Relaxed structures: Fm-3m MgO(100) on P-4m2 CdZnTe2(100) [zincblende (110)]

10 cells of MgO(100) on 3 of CdZnTe2(100), with [01-3] along [001]; the film is strained by +0.4% and −3.6% in the plane and +1.1% along its normal. The learned potential PET-MAD placed the film on the substrate, for up to three pairs of terminations. DFT then relaxed up to 6 Å on each side of the interface, with the rest of the substrate held and the rest of the film rigid, and the same atoms of each slab alone.

The interface (15 Cd, 90 Mg, 90 O, 30 Te and 15 Zn atoms), relaxed in r2SCAN+rVV10:
240
Lattice="0 6.3806 0 -13.2915 0 0 0 0 53.76" pbc="T T F"
Te -8.863 1.645 6.701
Te -4.432 1.645 6.701
Te -0.002 1.645 6.701
Zn -11.079 2.778 7.49
Zn -6.649 2.778 7.49
Zn -2.219 2.778 7.49
Cd -13.29 0.088 9.045
Cd -8.86 0.088 9.045
Cd -4.429 0.088 9.045
Te -11.077 4.718 9.214
Te -6.646 4.718 9.214
Te -2.216 4.718 9.214
Te -8.861 1.727 11.37
Te -4.431 1.727 11.37
Te 0 1.727 11.37
Zn -11.076 3.19 11.37
Zn -6.646 3.19 11.37
Zn -2.215 3.19 11.37
Cd -8.861 0 13.585
Cd -4.431 0 13.585
Cd 0 0 13.585
Te -11.076 4.653 13.585
Te -6.646 4.653 13.585
Te -2.215 4.653 13.585
Te -8.861 1.727 15.8
Te -4.431 1.727 15.8
Te 0 1.727 15.8
Zn -11.076 3.19 15.8
Zn -6.646 3.19 15.8
Zn -2.215 3.19 15.8
Cd -8.861 0 18.015
Cd -4.431 0 18.015
Cd 0 0 18.015
Te -11.076 4.653 18.015
Te -6.646 4.653 18.015
Te -2.215 4.653 18.015
Te -8.861 1.727 20.23
Te -4.431 1.727 20.23
Te 0 1.727 20.23
Zn -11.076 3.19 20.23
Zn -6.646 3.19 20.23
Zn -2.215 3.19 20.23
Cd -13.282 0.009 22.443
Cd -4.438 0.002 22.437
Te -11.07 4.65 22.441
Te -6.655 4.653 22.44
Te -2.211 4.664 22.432
Cd -8.862 0.013 22.453
Te -4.436 1.776 24.632
Te -13.279 1.744 24.668
Te -8.862 1.705 24.71
Zn -11.053 3.226 24.683
Zn -6.683 3.237 24.689
Zn -2.196 3.233 24.67
Cd -4.424 6.008 26.324
Cd -13.29 5.953 26.359
Cd -8.849 6.031 26.575
Te -11.08 4.465 26.977
Te -6.607 4.482 26.978
Te -2.231 4.484 26.961
O -8.608 0.541 30.044
O -1.963 0.549 30.118
O -11.264 1.819 30.12
O -4.62 1.819 30.105
Mg -2.626 2.466 30.144
O -0.631 3.098 30.134
Mg -11.93 3.735 30.125
Mg -5.288 3.736 30.149
Mg -1.302 5.01 30.146
O -12.602 5.658 30.112
O -5.945 5.657 30.148
Mg -13.262 1.191 30.17
Mg -6.609 1.186 30.155
Mg -9.274 2.464 30.154
O -7.283 3.089 30.158
O -9.925 4.378 30.157
O -3.304 4.377 30.165
Mg -7.937 5.003 30.161
Mg -10.608 6.286 30.152
Mg -3.952 6.288 30.186
Mg -8.608 0.545 32.269
Mg -1.96 0.548 32.264
O -13.258 1.184 32.269
O -6.619 1.181 32.267
Mg -11.266 1.825 32.258
Mg -4.62 1.826 32.265
O -9.272 2.451 32.266
O -2.627 2.458 32.269
Mg -7.279 3.098 32.264
Mg -0.632 3.102 32.258
O -11.93 3.738 32.263
O -5.287 3.733 32.275
Mg -9.938 4.373 32.259
Mg -3.292 4.373 32.266
O -7.944 5.019 32.27
O -1.296 5.016 32.268
Mg -12.595 5.649 32.258
Mg -5.948 5.649 32.267
O -10.598 6.292 32.261
O -3.955 6.294 32.278
O -8.608 0.546 34.389
O -1.96 0.547 34.39
Mg -13.258 1.185 34.386
Mg -6.614 1.185 34.388
O -11.265 1.823 34.387
O -4.621 1.823 34.39
Mg -9.273 2.46 34.387
Mg -2.625 2.461 34.387
O -7.28 3.099 34.389
O -0.632 3.099 34.388
Mg -11.931 3.737 34.385
Mg -5.285 3.737 34.388
O -9.936 4.375 34.386
O -3.29 4.375 34.39
Mg -7.943 5.013 34.388
Mg -1.296 5.014 34.386
O -12.593 5.652 34.387
O -5.95 5.651 34.39
Mg -10.602 6.289 34.386
Mg -3.954 6.29 34.389
Mg -8.607 0.547 36.509
Mg -1.961 0.547 36.509
O -13.259 1.185 36.509
O -6.613 1.185 36.509
Mg -11.265 1.823 36.509
Mg -4.619 1.823 36.509
O -9.271 2.461 36.509
O -2.626 2.461 36.509
Mg -7.278 3.099 36.509
Mg -0.632 3.099 36.509
O -11.93 3.737 36.509
O -5.284 3.737 36.509
Mg -9.936 4.375 36.509
Mg -3.29 4.375 36.509
O -7.942 5.013 36.509
O -1.296 5.013 36.509
Mg -12.594 5.652 36.509
Mg -5.949 5.652 36.509
O -10.601 6.29 36.509
O -3.955 6.29 36.509
O -8.607 0.547 38.625
O -1.961 0.547 38.625
Mg -13.259 1.185 38.625
Mg -6.613 1.185 38.625
O -11.265 1.823 38.625
O -4.619 1.823 38.625
Mg -9.271 2.461 38.625
Mg -2.626 2.461 38.625
O -7.278 3.099 38.625
O -0.632 3.099 38.625
Mg -11.93 3.737 38.625
Mg -5.284 3.737 38.625
O -9.936 4.375 38.625
O -3.29 4.375 38.625
Mg -7.942 5.013 38.625
Mg -1.296 5.013 38.625
O -12.594 5.652 38.625
O -5.949 5.652 38.625
Mg -10.601 6.29 38.625
Mg -3.955 6.29 38.625
Mg -8.607 0.547 40.742
Mg -1.961 0.547 40.742
O -13.259 1.185 40.742
O -6.613 1.185 40.742
Mg -11.265 1.823 40.742
Mg -4.619 1.823 40.742
O -9.271 2.461 40.742
O -2.626 2.461 40.742
Mg -7.278 3.099 40.742
Mg -0.632 3.099 40.742
O -11.93 3.737 40.742
O -5.284 3.737 40.742
Mg -9.936 4.375 40.742
Mg -3.29 4.375 40.742
O -7.942 5.013 40.742
O -1.296 5.013 40.742
Mg -12.594 5.652 40.742
Mg -5.949 5.652 40.742
O -10.601 6.29 40.742
O -3.955 6.29 40.742
O -8.608 0.547 42.842
O -1.962 0.547 42.842
O -11.266 1.823 42.842
O -4.621 1.823 42.842
O -7.279 3.099 42.842
O -0.633 3.099 42.842
O -9.937 4.375 42.842
O -3.291 4.375 42.842
O -12.595 5.652 42.842
O -5.95 5.652 42.842
Mg -13.26 1.185 42.86
Mg -6.614 1.185 42.86
Mg -9.272 2.461 42.86
Mg -2.627 2.461 42.86
Mg -11.931 3.737 42.86
Mg -5.285 3.737 42.86
Mg -7.943 5.013 42.86
Mg -1.297 5.013 42.86
Mg -10.601 6.289 42.86
Mg -3.956 6.289 42.86
Mg -8.607 0.547 44.972
Mg -1.961 0.547 44.972
O -13.261 1.185 44.953
O -6.615 1.185 44.953
Mg -11.265 1.823 44.972
Mg -4.62 1.823 44.972
O -9.273 2.461 44.953
O -2.627 2.461 44.953
Mg -7.278 3.1 44.972
Mg -0.632 3.1 44.972
O -11.931 3.737 44.953
O -5.286 3.737 44.953
Mg -9.936 4.376 44.972
Mg -3.291 4.376 44.972
O -7.944 5.014 44.953
O -1.298 5.014 44.953
Mg -12.595 5.652 44.972
Mg -5.949 5.652 44.972
O -10.602 6.29 44.953
O -3.956 6.29 44.953
O -8.607 0.548 47.092
O -1.962 0.548 47.092
Mg -13.259 1.186 47.08
Mg -6.613 1.186 47.08
O -11.266 1.824 47.092
O -4.62 1.824 47.092
Mg -9.272 2.462 47.08
Mg -2.626 2.462 47.08
O -7.278 3.1 47.092
O -0.632 3.1 47.092
Mg -11.93 3.738 47.08
Mg -5.284 3.738 47.08
O -9.937 4.376 47.092
O -3.291 4.376 47.092
Mg -7.942 5.014 47.08
Mg -1.297 5.014 47.08
O -12.595 5.652 47.092
O -5.949 5.652 47.092
Mg -10.601 6.29 47.08
Mg -3.955 6.29 47.08

The strained slab of Fm-3m MgO(100) alone (90 Mg and 90 O atoms), relaxed in r2SCAN+rVV10:
180
Lattice="0 6.3806 0 -13.2915 0 0 0 0 30.24" pbc="T T F"
O -8.602 0.549 6.617
O -1.956 0.549 6.617
O -11.26 1.825 6.617
O -4.614 1.825 6.617
O -7.273 3.101 6.617
O -0.627 3.101 6.617
O -9.931 4.377 6.617
O -3.285 4.377 6.617
O -12.589 5.653 6.617
O -5.944 5.653 6.617
Mg -13.254 1.187 6.656
Mg -6.608 1.187 6.656
Mg -9.266 2.463 6.656
Mg -2.621 2.463 6.656
Mg -11.925 3.739 6.656
Mg -5.279 3.739 6.656
Mg -7.937 5.015 6.656
Mg -1.292 5.015 6.656
Mg -10.596 6.291 6.656
Mg -3.95 6.291 6.656
Mg -8.602 0.549 8.758
Mg -1.956 0.549 8.758
O -13.254 1.187 8.764
O -6.608 1.187 8.764
Mg -11.26 1.825 8.758
Mg -4.614 1.825 8.758
O -9.266 2.463 8.764
O -2.621 2.463 8.764
Mg -7.273 3.101 8.758
Mg -0.627 3.101 8.758
O -11.925 3.739 8.764
O -5.279 3.739 8.764
Mg -9.931 4.377 8.758
Mg -3.285 4.377 8.758
O -7.937 5.015 8.764
O -1.291 5.015 8.764
Mg -12.589 5.653 8.758
Mg -5.944 5.653 8.758
O -10.595 6.291 8.764
O -3.95 6.291 8.764
O -8.602 0.548 10.883
O -1.956 0.548 10.883
Mg -13.254 1.187 10.883
Mg -6.608 1.187 10.883
O -11.26 1.825 10.883
O -4.614 1.825 10.883
Mg -9.266 2.463 10.883
Mg -2.621 2.463 10.883
O -7.273 3.101 10.883
O -0.627 3.101 10.883
Mg -11.925 3.739 10.883
Mg -5.279 3.739 10.883
O -9.931 4.377 10.883
O -3.285 4.377 10.883
Mg -7.937 5.015 10.883
Mg -1.292 5.015 10.883
O -12.589 5.653 10.883
O -5.943 5.653 10.883
Mg -10.595 6.291 10.883
Mg -3.95 6.291 10.883
Mg -8.602 0.548 13.004
Mg -1.956 0.548 13.004
O -13.254 1.187 13.004
O -6.608 1.187 13.004
Mg -11.26 1.824 13.004
Mg -4.614 1.824 13.004
O -9.266 2.463 13.004
O -2.621 2.463 13.004
Mg -7.273 3.101 13.004
Mg -0.627 3.101 13.004
O -11.925 3.739 13.004
O -5.279 3.739 13.004
Mg -9.931 4.377 13.004
Mg -3.285 4.377 13.004
O -7.937 5.015 13.004
O -1.291 5.015 13.004
Mg -12.589 5.653 13.004
Mg -5.944 5.653 13.004
O -10.595 6.291 13.004
O -3.95 6.291 13.004
O -8.602 0.548 15.12
O -1.956 0.548 15.12
Mg -13.254 1.187 15.12
Mg -6.608 1.187 15.12
O -11.26 1.824 15.12
O -4.614 1.824 15.12
Mg -9.266 2.463 15.12
Mg -2.621 2.463 15.12
O -7.273 3.101 15.12
O -0.627 3.101 15.12
Mg -11.925 3.739 15.12
Mg -5.279 3.739 15.12
O -9.931 4.377 15.12
O -3.285 4.377 15.12
Mg -7.937 5.015 15.12
Mg -1.291 5.015 15.12
O -12.589 5.653 15.12
O -5.944 5.653 15.12
Mg -10.595 6.291 15.12
Mg -3.95 6.291 15.12
Mg -8.602 0.548 17.236
Mg -1.956 0.548 17.236
O -13.254 1.187 17.236
O -6.608 1.187 17.236
Mg -11.26 1.824 17.236
Mg -4.614 1.824 17.236
O -9.266 2.463 17.236
O -2.621 2.463 17.236
Mg -7.273 3.101 17.236
Mg -0.627 3.101 17.236
O -11.925 3.739 17.236
O -5.279 3.739 17.236
Mg -9.931 4.377 17.236
Mg -3.285 4.377 17.236
O -7.937 5.015 17.236
O -1.291 5.015 17.236
Mg -12.589 5.653 17.236
Mg -5.944 5.653 17.236
O -10.595 6.291 17.236
O -3.95 6.291 17.236
O -8.603 0.548 19.336
O -1.957 0.548 19.336
O -11.261 1.824 19.336
O -4.615 1.824 19.336
O -7.274 3.1 19.336
O -0.628 3.1 19.336
O -9.932 4.377 19.336
O -3.286 4.377 19.336
O -12.59 5.653 19.336
O -5.945 5.653 19.336
Mg -13.255 1.186 19.355
Mg -6.609 1.186 19.355
Mg -9.267 2.462 19.355
Mg -2.622 2.462 19.355
Mg -11.926 3.738 19.355
Mg -5.28 3.738 19.355
Mg -7.938 5.014 19.355
Mg -1.292 5.014 19.355
Mg -10.596 6.291 19.355
Mg -3.951 6.291 19.355
O -13.255 1.187 21.448
O -6.61 1.187 21.448
O -9.268 2.463 21.448
O -2.622 2.463 21.448
O -11.926 3.739 21.448
O -5.28 3.739 21.448
O -7.939 5.015 21.448
O -1.293 5.015 21.448
O -10.597 6.291 21.448
O -3.951 6.291 21.448
Mg -8.602 0.549 21.467
Mg -1.956 0.549 21.467
Mg -11.26 1.825 21.467
Mg -4.615 1.825 21.467
Mg -7.273 3.101 21.467
Mg -0.627 3.101 21.467
Mg -9.931 4.377 21.467
Mg -3.285 4.377 21.467
Mg -12.589 5.653 21.467
Mg -5.944 5.653 21.467
O -8.602 0.549 23.587
O -1.957 0.549 23.587
Mg -13.254 1.187 23.575
Mg -6.608 1.187 23.575
O -11.261 1.825 23.587
O -4.615 1.825 23.587
Mg -9.267 2.463 23.575
Mg -2.621 2.463 23.575
O -7.273 3.101 23.587
O -0.627 3.101 23.587
Mg -11.925 3.739 23.575
Mg -5.279 3.739 23.575
O -9.931 4.377 23.587
O -3.286 4.377 23.587
Mg -7.937 5.015 23.575
Mg -1.292 5.015 23.575
O -12.59 5.654 23.587
O -5.944 5.654 23.587
Mg -10.596 6.291 23.575
Mg -3.95 6.291 23.575

The interface (15 Cd, 90 Mg, 90 O, 30 Te and 15 Zn atoms), relaxed in r2SCAN+rVV10:
240
Lattice="0 6.3806 0 -13.2915 0 0 0 0 53.76" pbc="T T F"
Te -11.08 4.465 6.683
Te -6.65 4.465 6.683
Te -2.219 4.465 6.683
Cd -8.865 5.92 7.402
Cd -4.434 5.92 7.402
Cd -0.004 5.92 7.402
Te -8.864 1.747 9.048
Te -4.434 1.747 9.048
Te -0.003 1.747 9.048
Zn -11.079 3.23 8.989
Zn -6.648 3.23 8.989
Zn -2.218 3.23 8.989
Cd -8.861 0 11.252
Cd -4.431 0 11.252
Cd 0 0 11.252
Te -11.076 4.653 11.252
Te -6.646 4.653 11.252
Te -2.215 4.653 11.252
Te -8.861 1.727 13.467
Te -4.431 1.727 13.467
Te 0 1.727 13.467
Zn -11.076 3.19 13.467
Zn -6.646 3.19 13.467
Zn -2.215 3.19 13.467
Cd -8.861 0 15.683
Cd -4.431 0 15.683
Cd 0 0 15.683
Te -11.076 4.653 15.683
Te -6.646 4.653 15.683
Te -2.215 4.653 15.683
Te -8.861 1.727 17.898
Te -4.431 1.727 17.898
Te 0 1.727 17.898
Zn -11.076 3.19 17.898
Zn -6.646 3.19 17.898
Zn -2.215 3.19 17.898
Cd -8.861 0 20.113
Cd -4.431 0 20.113
Cd 0 0 20.113
Te -11.076 4.653 20.113
Te -6.646 4.653 20.113
Te -2.215 4.653 20.113
Te -0.002 1.708 22.344
Zn -11.071 3.168 22.288
Zn -6.649 3.159 22.284
Zn -2.224 3.169 22.292
Te -8.863 1.69 22.364
Te -4.432 1.69 22.365
Te -11.077 4.681 24.471
Te -6.66 4.677 24.465
Te -2.208 4.68 24.478
Cd -13.287 0.045 24.633
Cd -8.864 0.04 24.68
Cd -4.439 0.015 24.662
Zn -11.091 2.741 26.187
Zn -2.209 2.748 26.207
Zn -6.65 2.754 26.198
Te -13.289 1.588 26.966
Te -8.871 1.635 26.98
Te -4.436 1.626 26.955
O -12.356 4.09 30.148
O -5.71 4.089 30.141
O -11.032 0.263 30.158
O -4.378 0.253 30.198
Mg -9.033 0.898 30.164
Mg -2.39 0.897 30.211
O -7.034 1.539 30.163
O -0.401 1.541 30.213
Mg -11.694 2.175 30.208
Mg -5.043 2.17 30.184
O -9.705 2.82 30.17
O -3.044 2.816 30.156
Mg -7.706 3.451 30.2
Mg -1.056 3.454 30.211
Mg -10.362 4.733 30.199
Mg -3.717 4.728 30.199
O -8.367 5.362 30.156
O -1.723 5.366 30.15
Mg -13.022 6.008 30.187
Mg -6.373 6.005 30.196
Mg -11.026 0.263 32.297
Mg -4.383 0.26 32.303
O -9.033 0.899 32.3
O -2.389 0.899 32.315
Mg -7.04 1.536 32.295
Mg -0.394 1.537 32.309
O -11.69 2.178 32.311
O -5.045 2.178 32.305
Mg -9.697 2.813 32.298
Mg -3.053 2.813 32.304
O -7.703 3.453 32.304
O -1.059 3.457 32.312
Mg -12.355 4.092 32.303
Mg -5.71 4.089 32.299
O -10.363 4.729 32.305
O -3.716 4.724 32.308
Mg -8.37 5.368 32.296
Mg -1.723 5.368 32.305
O -13.02 6.001 32.308
O -6.377 6.001 32.306
O -11.026 0.262 34.425
O -4.383 0.261 34.426
Mg -9.033 0.9 34.422
Mg -2.389 0.899 34.428
O -7.04 1.538 34.424
O -0.393 1.538 34.428
Mg -11.69 2.176 34.426
Mg -5.047 2.176 34.424
O -9.697 2.814 34.425
O -3.052 2.814 34.428
Mg -7.704 3.452 34.424
Mg -1.058 3.453 34.427
O -12.355 4.09 34.428
O -5.711 4.09 34.426
Mg -10.361 4.729 34.424
Mg -3.718 4.727 34.426
O -8.369 5.366 34.425
O -1.723 5.367 34.428
Mg -13.02 6.004 34.426
Mg -6.377 6.004 34.424
Mg -11.027 0.262 36.547
Mg -4.381 0.262 36.547
O -9.033 0.9 36.547
O -2.388 0.9 36.547
Mg -7.04 1.538 36.547
Mg -0.394 1.538 36.547
O -11.692 2.176 36.547
O -5.046 2.176 36.547
Mg -9.698 2.814 36.547
Mg -3.052 2.814 36.547
O -7.704 3.452 36.547
O -1.058 3.452 36.547
Mg -12.356 4.09 36.547
Mg -5.71 4.09 36.547
O -10.362 4.728 36.547
O -3.717 4.728 36.547
Mg -8.369 5.366 36.547
Mg -1.723 5.366 36.547
O -13.021 6.004 36.547
O -6.375 6.004 36.547
O -11.027 0.262 38.663
O -4.381 0.262 38.663
Mg -9.033 0.9 38.663
Mg -2.388 0.9 38.663
O -7.04 1.538 38.663
O -0.394 1.538 38.663
Mg -11.692 2.176 38.663
Mg -5.046 2.176 38.663
O -9.698 2.814 38.663
O -3.052 2.814 38.663
Mg -7.704 3.452 38.663
Mg -1.058 3.452 38.663
O -12.356 4.09 38.663
O -5.71 4.09 38.663
Mg -10.362 4.728 38.663
Mg -3.717 4.728 38.663
O -8.369 5.366 38.663
O -1.723 5.366 38.663
Mg -13.021 6.004 38.663
Mg -6.375 6.004 38.663
Mg -11.027 0.262 40.779
Mg -4.381 0.262 40.779
O -9.033 0.9 40.779
O -2.388 0.9 40.779
Mg -7.04 1.538 40.779
Mg -0.394 1.538 40.779
O -11.692 2.176 40.779
O -5.046 2.176 40.779
Mg -9.698 2.814 40.779
Mg -3.052 2.814 40.779
O -7.704 3.452 40.779
O -1.058 3.452 40.779
Mg -12.356 4.09 40.779
Mg -5.71 4.09 40.779
O -10.362 4.728 40.779
O -3.717 4.728 40.779
Mg -8.369 5.366 40.779
Mg -1.723 5.366 40.779
O -13.021 6.004 40.779
O -6.375 6.004 40.779
O -11.028 0.261 42.879
O -4.382 0.261 42.879
Mg -9.034 0.899 42.898
Mg -2.388 0.899 42.898
O -7.041 1.538 42.879
O -0.395 1.538 42.879
Mg -11.693 2.175 42.898
Mg -5.047 2.175 42.898
O -9.699 2.814 42.879
O -3.053 2.814 42.879
Mg -7.705 3.451 42.898
Mg -1.059 3.451 42.898
O -12.357 4.09 42.879
O -5.712 4.09 42.879
Mg -10.363 4.728 42.898
Mg -3.718 4.728 42.898
O -8.37 5.366 42.879
O -1.724 5.366 42.879
Mg -13.022 6.004 42.898
Mg -6.376 6.004 42.898
Mg -11.027 0.262 45.01
Mg -4.382 0.262 45.01
O -9.035 0.9 44.991
O -2.389 0.9 44.991
Mg -7.04 1.538 45.01
Mg -0.394 1.538 45.01
O -11.693 2.176 44.991
O -5.047 2.176 44.991
Mg -9.698 2.814 45.01
Mg -3.052 2.814 45.01
O -7.706 3.452 44.991
O -1.06 3.452 44.991
Mg -12.356 4.09 45.01
Mg -5.711 4.09 45.01
O -10.364 4.728 44.991
O -3.718 4.728 44.991
Mg -8.369 5.366 45.01
Mg -1.723 5.366 45.01
O -13.022 6.004 44.991
O -6.377 6.004 44.991
O -11.027 0.262 47.13
O -4.382 0.262 47.13
Mg -9.034 0.9 47.118
Mg -2.388 0.9 47.118
O -7.04 1.538 47.13
O -0.394 1.538 47.13
Mg -11.692 2.176 47.118
Mg -5.046 2.176 47.118
O -9.698 2.814 47.13
O -3.053 2.814 47.13
Mg -7.704 3.452 47.118
Mg -1.058 3.452 47.118
O -12.357 4.09 47.13
O -5.711 4.09 47.13
Mg -10.363 4.728 47.118
Mg -3.717 4.728 47.118
O -8.369 5.367 47.13
O -1.723 5.367 47.13
Mg -13.021 6.005 47.118
Mg -6.375 6.005 47.118
